Relaxed surfaces of Ba2RuMnO6 (R-3m)

Miller indices refer to the conventional cell with roughly a = 5.7 Å, c = 42.5 Å. A slab's termination, or an adsorbate's site, needn't be the most stable one. Unless it was free, the lattice is the bulk crystal's, which may come from another functional.

A (01-18) slab (18 Ba, 9 Mn, 54 O and 9 Ru atoms, net moment 9 μB), relaxed in r2SCAN with the first 34 atoms held:
90
Lattice="5.7096 0 0 0 19.3806 0 0 0 26.7622" pbc="T T F"
O 1.52 8.052 11.524
O 4.19 8.052 11.524
O 1.598 17.773 11.615
O 4.111 17.773 11.615
Ba 0 0.704 12.501
Ba 0 10.46 12.562
O 2.855 0.667 12.744
O 2.855 10.492 12.736
O 0 3.604 12.897
Ba 2.855 3.566 12.909
Ru 2.855 8.485 12.977
Ba 2.855 13.395 13.038
Mn 2.855 18.169 12.971
O 0 13.362 13.056
O 2.855 6.479 13.218
O 2.855 16.293 13.209
Ba 0 6.519 13.401
Ba 0 16.268 13.456
O 1.604 18.573 14.332
O 4.106 18.573 14.332
O 1.519 8.918 14.431
O 4.19 8.918 14.431
Mn 2.855 0.621 14.673
O 1.457 1.887 14.747
O 4.252 1.887 14.747
Ru 2.855 10.339 14.698
O 1.397 11.717 14.829
O 4.313 11.717 14.829
Ru 0 3.268 14.881
Mn 0 12.997 14.917
O 1.335 4.688 15.148
O 4.375 4.688 15.148
O 1.256 14.409 15.238
O 4.453 14.409 15.238
O 4.022 11.632 8.064
O 1.666 1.891 8.228
Ba 2.863 4.106 8.995
O 0.071 3.992 9.092
O 5.592 13.831 9.118
Ba 2.809 13.867 9.073
Ru 5.458 11.68 9.185
Mn 0.317 2.024 9.316
O 2.847 6.912 9.302
O 0.091 9.847 9.378
O 2.862 16.657 9.441
Ba 5.707 7.124 9.519
O 5.692 0.278 9.56
Ba 0.004 16.866 9.645
Ba 2.919 0.211 9.883
Ba 2.789 9.967 9.924
O 4.467 2.532 10.603
O 1.293 12.167 10.619
O 4.406 12.228 10.747
O 1.279 2.52 10.765
Mn 5.672 3.942 10.977
Ru 0.009 13.659 11.049
O 1.387 5.239 11.105
O 4.328 5.242 11.093
Ru 2.845 6.623 11.216
O 1.458 15.068 11.177
O 4.249 15.085 11.211
Mn 2.862 16.34 11.249
Ba 2.839 16.564 16.024
Ba 2.857 7.034 16.113
O 5.674 16.701 16.143
Ba 0.009 0.071 16.324
O 0.003 7.138 16.31
O 2.983 0.354 16.633
Ru 5.7 5.095 16.635
O 3.01 9.972 16.641
Mn 5.686 14.851 16.591
Ba 0.041 10.162 16.675
O 5.705 3.072 16.844
O 5.692 12.933 16.817
Ba 2.848 3.288 17.211
Ba 2.766 13.049 17.354
O 1.241 15.324 17.913
O 4.465 15.354 17.923
O 1.27 5.558 18
O 4.352 5.568 17.953
Ru 5.669 7.097 18.21
O 1.421 18.078 18.168
Mn 0.028 16.685 18.278
Mn 2.741 9.474 18.405
O 4.286 8.371 18.479
Ru 2.92 19.111 18.489
O 1.379 8.262 18.596
O 4.417 18.103 18.603
O 2.002 10.966 18.785
O 2.734 1.264 19.248
